Relaxed structures from a DFT study of Si on Ta's site at the 1/2⟨111⟩ screw dislocation in Ta (Im-3m)

They can include metastable forms and reference structures, such as a clean host or a free molecule. Learned potentials proposed many of the starting structures, and made any amorphous part.

The defect in the dipole's cell (SiTa404), relaxed in PBEsol with the first 222 atoms held:
405
Lattice="20.1175 -20.9409 1.3583 20.1175 20.9409 -1.3583 0 0 8.5265" pbc="T T T"
Ta 11.43 10.471 -0.601
Ta 15.443 8.143 -0.408
Ta 23.479 8.151 -0.363
Ta 23.48 12.792 -0.355
Ta 19.458 5.823 -0.274
Ta 19.456 10.471 -0.34
Ta 19.476 1.164 -0.065
Ta 6.075 5.815 -0.018
Ta 15.485 -1.178 0.117
Ta 10.098 3.543 0.249
Ta 4.705 -1.177 0.336
Ta 10.095 8.146 0.263
Ta 11.452 -3.509 0.509
Ta 14.115 5.815 0.529
Ta 14.104 10.471 0.475
Ta 26.17 12.791 0.496
Ta 11.443 -8.153 0.598
Ta 18.118 8.146 0.607
Ta 22.138 10.472 0.596
Ta 8.746 1.156 0.714
Ta 4.737 3.485 0.741
Ta 22.137 5.828 0.661
Ta 22.138 15.115 0.682
Ta 18.129 3.491 0.756
Ta 7.401 -5.836 0.891
Ta 14.124 1.143 0.868
Ta 18.154 -1.172 1.024
Ta 22.176 -3.49 1.143
Ta 8.749 5.826 1.104
Ta 18.168 -5.827 1.238
Ta 3.366 -3.504 1.169
Ta 7.351 -1.213 1.179
Ta 22.187 -12.796 1.279
Ta 22.187 -8.145 1.292
Ta 14.141 -3.52 1.258
Ta 26.201 -10.47 1.424
Ta 14.135 -8.151 1.41
Ta 12.771 8.145 1.365
Ta 12.771 3.489 1.484
Ta 16.779 10.472 1.513
Ta 24.824 10.471 1.48
Ta 10.095 -5.832 1.634
Ta 10.096 -1.192 1.639
Ta 16.785 5.818 1.579
Ta 20.797 8.15 1.568
Ta 20.796 12.794 1.581
Ta 24.825 15.109 1.56
Ta 20.803 3.499 1.711
Ta 16.803 1.158 1.829
Ta 7.421 3.49 1.853
Ta 6.049 -3.521 2.023
Ta 20.829 -1.164 1.964
Ta 16.823 -3.507 2.117
Ta 12.84 -1.213 2.105
Ta 20.849 -10.471 2.239
Ta 20.847 -5.822 2.173
Ta 11.442 5.825 2.249
Ta 11.43 10.471 2.241
Ta 24.862 -12.799 2.291
Ta 16.826 -8.151 2.261
Ta 24.862 -8.143 2.306
Ta 12.789 -5.837 2.379
Ta 6.066 1.143 2.444
Ta 15.443 8.143 2.435
Ta 28.875 -10.47 2.5
Ta 23.479 8.151 2.48
Ta 19.456 10.471 2.502
Ta 23.48 12.792 2.488
Ta 11.444 1.152 2.59
Ta 15.453 3.483 2.594
Ta 19.458 5.823 2.568
Ta 8.746 -8.153 2.663
Ta 8.739 -3.509 2.764
Ta 19.476 1.164 2.777
Ta 6.075 5.815 2.825
Ta 19.502 -3.498 3.03
Ta 15.485 -1.178 2.959
Ta 23.519 -15.124 3.134
Ta 10.098 3.543 3.091
Ta 10.095 8.146 3.105
Ta 23.526 -10.471 3.228
Ta 19.508 -8.149 3.173
Ta 15.482 -5.833 3.197
Ta 23.52 -5.817 3.162
Ta 4.705 -1.177 3.178
Ta 14.104 10.471 3.317
Ta 26.17 12.791 3.339
Ta 27.534 -12.796 3.361
Ta 11.443 -8.153 3.44
Ta 11.452 -3.509 3.352
Ta 14.115 5.815 3.371
Ta 18.118 8.146 3.449
Ta 22.138 10.472 3.438
Ta 22.137 5.828 3.503
Ta 22.138 15.115 3.524
Ta 8.746 1.156 3.556
Ta 4.737 3.485 3.583
Ta 18.129 3.491 3.598
Ta 7.401 -5.836 3.733
Ta 14.124 1.143 3.71
Ta 18.154 -1.172 3.866
Ta 8.749 5.826 3.946
Ta 3.366 -3.504 4.011
Ta 22.176 -3.49 3.985
Ta 7.351 -1.213 4.021
Ta 22.187 -12.796 4.121
Ta 22.187 -8.145 4.134
Ta 18.168 -5.827 4.08
Ta 14.141 -3.52 4.1
Ta 12.771 8.145 4.207
Ta 26.201 -10.47 4.266
Ta 14.135 -8.151 4.252
Ta 12.771 3.489 4.326
Ta 24.824 10.471 4.322
Ta 16.785 5.818 4.422
Ta 20.797 8.15 4.41
Ta 16.779 10.472 4.355
Ta 20.796 12.794 4.423
Ta 24.825 15.109 4.402
Ta 10.095 -5.832 4.476
Ta 10.096 -1.192 4.481
Ta 20.803 3.499 4.553
Ta 16.803 1.158 4.671
Ta 7.421 3.49 4.695
Ta 20.829 -1.164 4.806
Ta 6.049 -3.521 4.865
Ta 12.84 -1.213 4.947
Ta 20.846 -5.822 5.015
Ta 16.823 -3.507 4.959
Ta 24.862 -12.799 5.134
Ta 20.849 -10.471 5.081
Ta 16.826 -8.151 5.103
Ta 24.862 -8.143 5.149
Ta 11.441 5.825 5.091
Ta 11.43 10.471 5.083
Ta 12.789 -5.837 5.221
Ta 28.875 -10.47 5.342
Ta 6.066 1.143 5.286
Ta 15.443 8.143 5.277
Ta 23.479 8.151 5.322
Ta 19.456 10.471 5.344
Ta 23.48 12.792 5.33
Ta 11.444 1.152 5.432
Ta 15.453 3.483 5.436
Ta 19.458 5.823 5.41
Ta 8.746 -8.153 5.505
Ta 8.739 -3.509 5.606
Ta 19.476 1.164 5.619
Ta 6.075 5.815 5.667
Ta 15.485 -1.178 5.801
Ta 19.502 -3.498 5.872
Ta 10.098 3.543 5.934
Ta 10.094 8.146 5.947
Ta 23.519 -15.124 5.976
Ta 19.508 -8.149 6.015
Ta 15.482 -5.833 6.039
Ta 23.52 -5.817 6.004
Ta 4.705 -1.177 6.02
Ta 23.526 -10.471 6.07
Ta 27.534 -12.796 6.204
Ta 11.452 -3.509 6.194
Ta 14.115 5.815 6.213
Ta 14.104 10.471 6.159
Ta 26.17 12.791 6.181
Ta 11.443 -8.153 6.282
Ta 22.137 5.828 6.345
Ta 18.118 8.146 6.291
Ta 22.138 10.472 6.28
Ta 8.746 1.156 6.398
Ta 4.736 3.485 6.425
Ta 18.129 3.491 6.441
Ta 22.138 15.115 6.365
Ta 7.401 -5.836 6.575
Ta 14.124 1.143 6.553
Ta 18.154 -1.172 6.708
Ta 22.176 -3.49 6.827
Ta 8.749 5.826 6.788
Ta 18.168 -5.827 6.922
Ta 3.366 -3.504 6.854
Ta 14.141 -3.52 6.942
Ta 7.351 -1.213 6.863
Ta 22.187 -12.796 6.963
Ta 22.187 -8.145 6.976
Ta 12.771 8.145 7.049
Ta 26.201 -10.47 7.108
Ta 14.135 -8.151 7.094
Ta 12.771 3.489 7.168
Ta 16.779 10.472 7.197
Ta 24.824 10.471 7.163
Ta 24.825 15.109 7.244
Ta 10.095 -5.832 7.318
Ta 10.096 -1.192 7.323
Ta 16.785 5.818 7.263
Ta 20.797 8.15 7.252
Ta 20.796 12.794 7.264
Ta 20.803 3.499 7.395
Ta 16.803 1.158 7.513
Ta 7.421 3.49 7.536
Ta 20.829 -1.164 7.649
Ta 6.049 -3.521 7.707
Ta 16.823 -3.507 7.802
Ta 12.839 -1.213 7.789
Ta 20.849 -10.471 7.924
Ta 16.826 -8.151 7.946
Ta 20.847 -5.822 7.858
Ta 11.442 5.825 7.933
Ta 24.862 -12.799 7.976
Ta 24.862 -8.143 7.991
Ta 12.789 -5.837 8.063
Ta 6.066 1.143 8.128
Ta 28.875 -10.47 8.185
Ta 8.746 -8.153 8.347
Ta 11.444 1.152 8.274
Ta 15.453 3.483 8.277
Ta 8.739 -3.509 8.448
Ta 19.502 -3.498 8.715
Ta 23.519 -15.124 8.819
Ta 23.52 -5.817 8.846
Ta 23.526 -10.471 8.913
Ta 19.508 -8.149 8.858
Ta 15.482 -5.833 8.882
Ta 27.534 -12.796 9.046
Ta 20.8 17.444 -1.099
Ta 27.519 10.468 -0.529
Ta 15.443 12.806 -0.398
Ta 19.455 15.125 -0.252
Ta 23.487 3.507 -0.214
Ta 34.303 3.541 -0.125
Ta 19.478 19.777 -0.013
Ta 30.236 5.795 0.291
Ta 27.548 -3.477 0.414
Ta 36.912 -1.133 0.395
Ta 30.312 1.214 0.376
Ta 27.535 -8.141 0.533
Ta 26.176 8.148 0.494
Ta 18.117 12.801 0.618
Si 33.086 1.278 0.71
Ta 26.179 3.516 0.652
Ta 31.56 -5.811 0.783
Ta 18.112 17.465 0.785
Ta 22.154 1.172 0.876
Ta 26.198 -1.136 1.03
Ta 32.923 5.814 1.022
Ta 35.55 -3.444 1.132
Ta 31.629 -1.077 1.071
Ta 18.169 -15.111 1.217
Ta 18.167 -10.471 1.304
Ta 28.872 8.144 1.306
Ta 14.135 -12.789 1.407
Ta 26.196 -5.81 1.368
Ta 28.868 3.499 1.428
Ta 12.772 12.802 1.372
Ta 3.386 1.159 1.488
Ta 24.827 5.833 1.549
Ta 10.096 -10.476 1.632
Ta 30.214 -8.14 1.631
Ta 30.227 -3.507 1.64
Ta 35.644 1.207 1.567
Ta 16.782 15.134 1.598
Ta 20.798 17.444 1.744
Ta 24.822 1.178 1.789
Ta 20.831 -19.78 1.901
Ta 34.231 -5.797 1.901
Ta 31.574 3.451 2.036
Ta 16.839 -17.427 2.088
Ta 20.847 -15.119 2.147
Ta 24.858 -3.483 2.146
Ta 28.899 -1.139 2.137
Ta 31.56 8.139 2.089
Ta 34.214 -1.072 2.233
Ta 16.823 -12.789 2.26
Ta 2.034 -1.174 2.278
Ta 27.519 10.468 2.312
Ta 12.788 -10.475 2.434
Ta 27.526 5.832 2.373
Ta 15.443 12.804 2.443
Ta 28.873 -5.814 2.481
Ta 38.293 1.171 2.466
Ta 27.44 1.206 2.647
Ta 23.482 3.509 2.627
Ta 19.454 15.124 2.59
Ta 34.272 3.51 2.717
Ta 32.896 -3.463 2.845
Ta 19.468 19.774 2.829
Ta 23.503 -1.16 2.914
Ta 19.505 -17.442 2.994
Ta 30.214 5.823 3.136
Ta 15.479 -15.112 3.182
Ta 19.509 -12.793 3.163
Ta 27.542 -3.484 3.248
Ta 36.886 -1.137 3.227
Ta 30.097 1.191 3.248
Ta 15.478 -10.47 3.264
Ta 26.173 8.15 3.335
Ta 27.537 -8.142 3.374
Ta 32.886 1.208 3.473
Ta 26.161 3.525 3.498
Ta 18.118 12.798 3.46
Ta 31.561 -5.821 3.619
Ta 18.113 17.462 3.627
Ta 22.152 1.172 3.719
Ta 22.176 -17.45 3.943
Ta 31.525 -1.174 3.911
Ta 26.173 -1.149 3.876
Ta 32.905 5.804 3.862
Ta 35.557 -3.475 3.978
Ta 18.165 -15.115 4.059
Ta 18.166 -10.473 4.146
Ta 26.192 -5.817 4.208
Ta 28.867 8.149 4.151
Ta 12.771 12.795 4.214
Ta 14.131 -12.798 4.25
Ta 3.386 1.159 4.33
Ta 28.844 3.524 4.278
Ta 35.567 1.183 4.395
Ta 24.821 5.835 4.392
Ta 16.784 15.131 4.441
Ta 10.094 -10.474 4.473
Ta 30.213 -8.147 4.472
Ta 30.21 -3.542 4.475
Ta 24.817 1.181 4.636
Ta 20.796 17.444 4.585
Ta 20.829 -19.781 4.749
Ta 34.231 -5.81 4.744
Ta 16.818 -17.445 4.935
Ta 31.555 3.464 4.876
Ta 31.56 8.135 4.931
Ta 20.844 -15.12 4.99
Ta 24.851 -3.484 4.989
Ta 28.84 -1.164 4.99
Ta 16.82 -12.792 5.098
Ta 2.032 -1.174 5.121
Ta 34.195 -1.129 5.08
Ta 27.519 5.836 5.218
Ta 27.518 10.47 5.155
Ta 12.786 -10.478 5.277
Ta 28.865 -5.828 5.321
Ta 38.267 1.168 5.297
Ta 15.443 12.802 5.287
Ta 19.457 15.123 5.433
Ta 27.465 1.213 5.492
Ta 23.481 3.51 5.472
Ta 34.244 3.491 5.571
Ta 32.894 -3.503 5.685
Ta 19.468 19.779 5.67
Ta 19.495 -17.445 5.837
Ta 23.5 -1.156 5.758
Ta 15.476 -15.109 6.029
Ta 19.507 -12.794 6.004
Ta 30.212 5.818 5.971
Ta 15.478 -10.472 6.106
Ta 27.524 -3.492 6.094
Ta 36.891 -1.141 6.082
Ta 30.17 1.173 6.061
Ta 27.535 -8.144 6.217
Ta 26.175 8.149 6.179
Ta 26.171 3.522 6.341
Ta 18.117 12.8 6.303
Ta 31.558 -5.83 6.463
Ta 32.91 1.158 6.475
Ta 18.118 17.46 6.47
Ta 22.155 1.174 6.562
Ta 31.499 -1.25 6.725
Ta 26.187 -1.139 6.722
Ta 32.904 5.795 6.717
Ta 22.174 -17.452 6.785
Ta 35.563 -3.477 6.813
Ta 18.162 -15.119 6.901
Ta 18.167 -10.47 6.988
Ta 28.869 8.146 6.994
Ta 14.128 -12.796 7.091
Ta 26.19 -5.812 7.052
Ta 28.88 3.507 7.118
Ta 12.772 12.801 7.057
Ta 3.384 1.159 7.172
Ta 24.828 5.832 7.235
Ta 10.095 -10.476 7.317
Ta 30.213 -8.146 7.316
Ta 30.188 -3.561 7.32
Ta 35.592 1.194 7.251
Ta 16.782 15.137 7.285
Ta 24.835 1.182 7.477
Ta 20.826 -19.781 7.59
Ta 34.231 -5.805 7.589
Ta 31.613 3.45 7.721
Ta 16.811 -17.437 7.768
Ta 20.844 -15.121 7.831
Ta 24.855 -3.48 7.832
Ta 28.889 -1.125 7.845
Ta 31.561 8.13 7.774
Ta 16.821 -12.79 7.939
Ta 34.193 -1.11 7.919
Ta 2.035 -1.175 7.962
Ta 12.787 -10.477 8.118
Ta 38.266 1.173 8.142
Ta 27.533 5.829 8.061
Ta 28.865 -5.823 8.168
Ta 27.505 1.212 8.328
Ta 32.883 -3.473 8.533
Ta 23.508 -1.156 8.597
Ta 19.499 -17.444 8.678
Ta 19.509 -12.792 8.846
Ta 15.489 -15.09 8.859
Ta 15.479 -10.471 8.948
Ta 22.176 -17.45 9.627

The defect in the dipole's cell (SiTa404), relaxed in PBEsol with the first 222 atoms held:
405
Lattice="20.1175 -20.9409 1.3583 20.1175 20.9409 -1.3583 0 0 8.5265" pbc="T T T"
Ta 20.804 17.443 -1.094
Ta 27.516 10.471 -0.531
Ta 23.479 8.151 -0.363
Ta 23.48 12.792 -0.355
Ta 19.458 5.823 -0.274
Ta 19.456 10.471 -0.34
Ta 19.476 1.164 -0.065
Ta 19.476 19.778 -0.01
Ta 15.485 -1.178 0.117
Ta 10.098 3.543 0.249
Ta 4.705 -1.177 0.336
Ta 30.211 5.833 0.265
Ta 11.452 -3.509 0.509
Ta 26.17 8.152 0.489
Ta 26.17 12.791 0.496
Ta 11.443 -8.153 0.598
Ta 18.118 8.146 0.607
Ta 22.138 10.472 0.596
Ta 8.746 1.156 0.714
Ta 4.737 3.485 0.741
Ta 22.137 5.828 0.661
Ta 22.138 15.115 0.682
Ta 18.129 3.491 0.756
Ta 7.401 -5.836 0.891
Ta 14.124 1.143 0.868
Ta 18.154 -1.172 1.024
Ta 32.905 5.837 1.008
Ta 18.167 -15.114 1.217
Ta 3.366 -3.504 1.169
Ta 7.351 -1.213 1.179
Ta 18.167 -10.471 1.303
Ta 14.141 -3.52 1.258
Ta 28.863 8.154 1.301
Ta 14.135 -12.79 1.402
Ta 14.135 -8.151 1.41
Ta 3.385 1.16 1.489
Ta 12.771 3.489 1.484
Ta 24.823 5.833 1.543
Ta 24.824 10.471 1.48
Ta 10.094 -10.47 1.628
Ta 10.095 -5.832 1.634
Ta 10.096 -1.192 1.639
Ta 16.785 5.818 1.579
Ta 20.797 8.15 1.568
Ta 20.796 12.794 1.581
Ta 24.825 15.109 1.56
Ta 20.803 3.499 1.711
Ta 20.804 17.443 1.748
Ta 16.803 1.158 1.829
Ta 20.829 -19.777 1.908
Ta 7.421 3.49 1.853
Ta 6.049 -3.521 2.023
Ta 16.822 -17.436 2.087
Ta 20.845 -15.119 2.147
Ta 16.823 -3.507 2.117
Ta 12.84 -1.213 2.105
Ta 31.56 8.154 2.078
Ta 16.825 -12.791 2.253
Ta 16.826 -8.151 2.261
Ta 2.035 -1.172 2.281
Ta 27.516 10.471 2.311
Ta 12.789 -10.47 2.43
Ta 12.789 -5.837 2.379
Ta 6.066 1.143 2.444
Ta 27.517 5.838 2.362
Ta 38.271 1.172 2.46
Ta 23.479 8.151 2.48
Ta 19.456 10.471 2.502
Ta 23.48 12.792 2.488
Ta 11.444 1.152 2.59
Ta 15.453 3.483 2.594
Ta 19.458 5.823 2.568
Ta 8.746 -8.153 2.663
Ta 8.739 -3.509 2.764
Ta 19.476 1.164 2.777
Ta 19.476 19.778 2.833
Ta 19.501 -17.442 2.993
Ta 15.485 -1.178 2.959
Ta 10.098 3.543 3.091
Ta 30.211 5.833 3.107
Ta 15.48 -15.108 3.181
Ta 19.509 -12.793 3.16
Ta 15.482 -5.833 3.197
Ta 4.705 -1.177 3.178
Ta 15.481 -10.47 3.261
Ta 26.17 8.152 3.331
Ta 26.17 12.791 3.339
Ta 11.443 -8.153 3.44
Ta 11.452 -3.509 3.352
Ta 18.118 8.146 3.449
Ta 22.138 10.472 3.438
Ta 22.137 5.828 3.503
Ta 22.138 15.115 3.524
Ta 8.746 1.156 3.556
Ta 4.737 3.485 3.583
Ta 18.129 3.491 3.598
Ta 7.401 -5.836 3.733
Ta 14.124 1.143 3.71
Ta 32.905 5.837 3.85
Ta 22.175 -17.45 3.944
Ta 18.154 -1.172 3.866
Ta 3.366 -3.504 4.011
Ta 7.351 -1.213 4.021
Ta 18.167 -15.114 4.059
Ta 18.167 -10.471 4.145
Ta 14.141 -3.52 4.1
Ta 28.863 8.154 4.143
Ta 14.135 -12.79 4.245
Ta 14.135 -8.151 4.252
Ta 3.385 1.16 4.331
Ta 12.771 3.489 4.326
Ta 24.824 10.471 4.322
Ta 16.785 5.818 4.422
Ta 24.823 5.833 4.386
Ta 20.797 8.15 4.41
Ta 20.796 12.794 4.423
Ta 24.825 15.109 4.402
Ta 10.094 -10.47 4.47
Ta 10.095 -5.832 4.476
Ta 10.096 -1.192 4.481
Ta 20.803 3.499 4.553
Ta 20.804 17.443 4.59
Ta 16.803 1.158 4.671
Ta 7.421 3.49 4.695
Ta 20.829 -19.777 4.751
Ta 16.822 -17.436 4.93
Ta 6.049 -3.521 4.865
Ta 12.84 -1.213 4.947
Ta 31.56 8.154 4.92
Ta 20.845 -15.119 4.989
Ta 16.823 -3.507 4.959
Ta 16.824 -12.791 5.095
Ta 16.826 -8.151 5.103
Ta 2.035 -1.172 5.123
Ta 12.789 -5.837 5.221
Ta 27.517 5.837 5.204
Ta 27.516 10.471 5.153
Ta 12.789 -10.47 5.272
Ta 6.066 1.143 5.286
Ta 38.271 1.172 5.302
Ta 23.479 8.151 5.322
Ta 19.456 10.471 5.344
Ta 23.48 12.792 5.33
Ta 11.444 1.152 5.432
Ta 15.453 3.483 5.436
Ta 19.458 5.823 5.41
Ta 8.746 -8.153 5.505
Ta 8.739 -3.509 5.606
Ta 19.476 1.164 5.619
Ta 19.476 19.778 5.675
Ta 19.501 -17.442 5.835
Ta 15.485 -1.178 5.801
Ta 10.098 3.543 5.934
Ta 30.211 5.833 5.949
Ta 15.48 -15.108 6.023
Ta 19.509 -12.793 6.002
Ta 15.482 -5.833 6.039
Ta 4.705 -1.177 6.02
Ta 15.481 -10.47 6.103
Ta 11.452 -3.509 6.194
Ta 26.17 8.152 6.173
Ta 26.17 12.791 6.181
Ta 11.443 -8.153 6.282
Ta 22.137 5.828 6.345
Ta 18.118 8.146 6.291
Ta 22.138 10.472 6.28
Ta 8.746 1.156 6.398
Ta 4.736 3.485 6.425
Ta 18.129 3.491 6.441
Ta 22.138 15.115 6.365
Ta 7.401 -5.836 6.575
Ta 14.124 1.143 6.553
Ta 18.154 -1.172 6.708
Ta 32.905 5.837 6.692
Ta 22.175 -17.45 6.786
Ta 18.167 -15.114 6.901
Ta 3.366 -3.504 6.854
Ta 14.141 -3.52 6.942
Ta 7.351 -1.213 6.863
Ta 18.167 -10.471 6.987
Ta 28.863 8.154 6.985
Ta 14.135 -12.79 7.087
Ta 14.135 -8.151 7.094
Ta 3.385 1.16 7.173
Ta 12.771 3.489 7.168
Ta 24.823 5.833 7.227
Ta 24.824 10.471 7.163
Ta 24.825 15.109 7.244
Ta 10.094 -10.47 7.313
Ta 10.095 -5.832 7.318
Ta 10.096 -1.192 7.323
Ta 16.785 5.818 7.263
Ta 20.797 8.15 7.252
Ta 20.796 12.794 7.264
Ta 20.803 3.499 7.395
Ta 16.803 1.158 7.513
Ta 7.421 3.49 7.536
Ta 20.829 -19.777 7.593
Ta 6.049 -3.521 7.707
Ta 16.822 -17.436 7.772
Ta 20.845 -15.119 7.831
Ta 16.823 -3.507 7.802
Ta 12.839 -1.213 7.789
Ta 31.56 8.154 7.762
Ta 16.824 -12.791 7.938
Ta 16.826 -8.151 7.946
Ta 2.035 -1.172 7.965
Ta 27.517 5.838 8.046
Ta 12.789 -10.47 8.114
Ta 12.789 -5.837 8.063
Ta 6.066 1.143 8.128
Ta 38.271 1.173 8.144
Ta 8.746 -8.153 8.347
Ta 11.444 1.152 8.274
Ta 15.453 3.483 8.277
Ta 8.739 -3.509 8.448
Ta 19.501 -17.442 8.678
Ta 19.508 -12.793 8.845
Ta 15.48 -15.108 8.865
Ta 15.481 -10.47 8.946
Ta 15.482 -5.833 8.882
Ta 22.175 -17.45 9.629
Ta 11.427 10.479 -0.59
Ta 15.445 8.145 -0.403
Ta 15.438 12.802 -0.378
Ta 23.481 3.508 -0.221
Ta 19.458 15.121 -0.246
Ta 34.257 3.52 -0.124
Ta 6.074 5.815 -0.017
Ta 30.209 1.192 0.269
Ta 10.094 8.148 0.269
Ta 27.593 -3.531 0.355
Ta 36.918 -1.163 0.413
Ta 27.543 -8.166 0.544
Ta 14.114 5.817 0.531
Ta 14.102 10.475 0.488
Ta 26.165 3.52 0.636
Ta 18.117 12.797 0.624
Ta 32.958 1.212 0.72
Ta 31.544 -5.827 0.837
Ta 18.128 17.451 0.8
Ta 22.154 1.17 0.869
Ta 26.184 -1.149 1.006
Ta 22.197 -3.499 1.126
Ta 8.749 5.826 1.106
Ta 18.174 -5.827 1.236
Ta 35.562 -3.489 1.17
Ta 31.571 -1.153 1.202
Ta 22.187 -12.794 1.276
Ta 22.205 -8.137 1.284
Ta 26.261 -5.819 1.33
Ta 26.195 -10.482 1.428
Ta 28.852 3.51 1.389
Ta 12.772 8.146 1.372
Ta 12.757 12.805 1.4
Ta 16.776 10.474 1.52
Ta 30.204 -8.144 1.646
Ta 35.602 1.175 1.564
Ta 16.781 15.125 1.615
Ta 30.229 -3.524 1.696
Ta 24.823 1.173 1.772
Ta 34.233 -5.817 1.946
Ta 20.835 -1.168 1.955
Ta 31.566 3.508 1.978
Ta 24.885 -3.497 2.106
Ta 28.847 -1.146 2.104
Ta 20.854 -10.467 2.236
Ta 20.856 -5.82 2.165
Ta 24.862 -12.796 2.292
Ta 24.888 -8.131 2.29
Ta 34.239 -1.151 2.309
Ta 11.442 5.825 2.252
Ta 11.434 10.469 2.258
Ta 15.444 8.145 2.439
Ta 28.873 -10.461 2.507
Ta 28.88 -5.819 2.49
Ta 15.433 12.803 2.464
Ta 27.468 1.212 2.627
Ta 23.481 3.506 2.62
Ta 19.459 15.121 2.596
Ta 34.257 3.518 2.719
Ta 6.075 5.816 2.825
Ta 32.88 -3.501 2.925
Ta 23.506 -1.165 2.892
Ta 19.506 -3.5 3.025
Ta 23.519 -15.124 3.134
Ta 23.53 -5.815 3.147
Ta 30.206 1.193 3.11
Ta 10.092 8.148 3.111
Ta 23.528 -10.463 3.221
Ta 19.514 -8.147 3.17
Ta 27.547 -3.483 3.206
Ta 36.918 -1.162 3.257
Ta 14.104 10.478 3.33
Ta 27.537 -12.794 3.364
Ta 27.547 -8.136 3.386
Ta 14.116 5.815 3.373
Ta 26.165 3.523 3.477
Ta 18.114 12.799 3.467
Ta 32.955 1.208 3.562
Ta 18.126 17.45 3.643
Ta 31.534 -5.82 3.691
Ta 22.149 1.171 3.71
Ta 26.172 -1.139 3.846
Ta 8.749 5.826 3.948
Ta 22.186 -3.492 3.97
Ta 35.558 -3.488 4.014
Ta 31.557 -1.159 4.039
Ta 22.187 -12.793 4.119
Ta 22.2 -8.14 4.127
Ta 18.17 -5.827 4.079
Ta 26.212 -5.801 4.181
Ta 28.855 3.513 4.231
Ta 12.772 8.147 4.213
Ta 26.198 -10.471 4.262
Ta 12.749 12.808 4.251
Ta 35.599 1.173 4.407
Ta 16.776 10.473 4.361
Ta 30.197 -8.135 4.498
Ta 30.183 -3.543 4.54
Ta 16.776 15.126 4.458
Ta 24.815 1.184 4.61
Ta 34.22 -5.811 4.78
Ta 20.831 -1.166 4.798
Ta 31.569 3.506 4.821
Ta 28.849 -1.124 4.945
Ta 20.854 -5.821 5.009
Ta 24.849 -3.483 4.95
Ta 24.861 -12.797 5.132
Ta 20.853 -10.466 5.077
Ta 24.878 -8.13 5.143
Ta 11.442 5.824 5.094
Ta 11.437 10.46 5.091
Ta 34.232 -1.156 5.15
Ta 28.879 -10.463 5.349
Ta 15.444 8.144 5.282
Ta 15.431 12.804 5.306
Ta 28.837 -5.815 5.41
Ta 19.455 15.121 5.438
Ta 27.464 1.222 5.469
Ta 23.481 3.508 5.464
Ta 34.257 3.518 5.561
Ta 23.501 -1.157 5.736
Ta 6.075 5.815 5.667
Ta 32.85 -3.507 5.77
Ta 19.505 -3.499 5.869
Ta 23.52 -15.122 5.977
Ta 19.512 -8.147 6.013
Ta 23.528 -5.814 5.984
Ta 27.498 -3.425 6.023
Ta 30.205 1.192 5.953
Ta 10.094 8.145 5.954
Ta 23.531 -10.464 6.064
Ta 36.914 -1.164 6.098
Ta 27.534 -12.794 6.206
Ta 27.54 -8.154 6.23
Ta 14.115 5.815 6.215
Ta 14.105 10.472 6.172
Ta 26.165 3.523 6.321
Ta 18.115 12.798 6.309
Ta 32.951 1.202 6.404
Ta 31.495 -5.838 6.538
Ta 18.126 17.45 6.485
Ta 22.149 1.172 6.553
Ta 26.173 -1.127 6.695
Ta 22.187 -3.493 6.815
Ta 8.749 5.825 6.79
Ta 18.172 -5.827 6.921
Ta 35.55 -3.492 6.856
Ta 31.548 -1.168 6.878
Ta 22.186 -12.792 6.961
Ta 22.198 -8.14 6.968
Ta 26.243 -5.801 7.032
Ta 26.203 -10.463 7.112
Ta 28.854 3.511 7.074
Ta 12.772 8.147 7.06
Ta 12.762 12.794 7.086
Ta 35.598 1.172 7.248
Ta 16.778 10.473 7.204
Ta 30.205 -8.171 7.337
Ta 16.778 15.125 7.297
Ta 30.153 -3.586 7.375
Ta 24.818 1.178 7.456
Ta 34.198 -5.817 7.626
Ta 20.832 -1.167 7.641
Ta 31.567 3.505 7.662
Ta 24.883 -3.487 7.797
Ta 28.861 -1.144 7.792
Ta 20.853 -10.467 7.92
Ta 20.861 -5.822 7.853
Ta 11.441 5.825 7.936
Ta 24.862 -12.796 7.971
Ta 24.883 -8.138 7.982
Ta 34.234 -1.155 7.99
Ta 28.875 -10.478 8.192
Si 28.903 -5.936 8.239
Ta 27.47 1.21 8.314
Ta 32.862 -3.498 8.605
Ta 23.51 -1.168 8.581
Ta 19.509 -3.5 8.71
Ta 23.519 -15.124 8.819
Ta 23.563 -5.815 8.825
Ta 23.529 -10.466 8.907
Ta 19.515 -8.147 8.854
Ta 27.535 -12.798 9.048
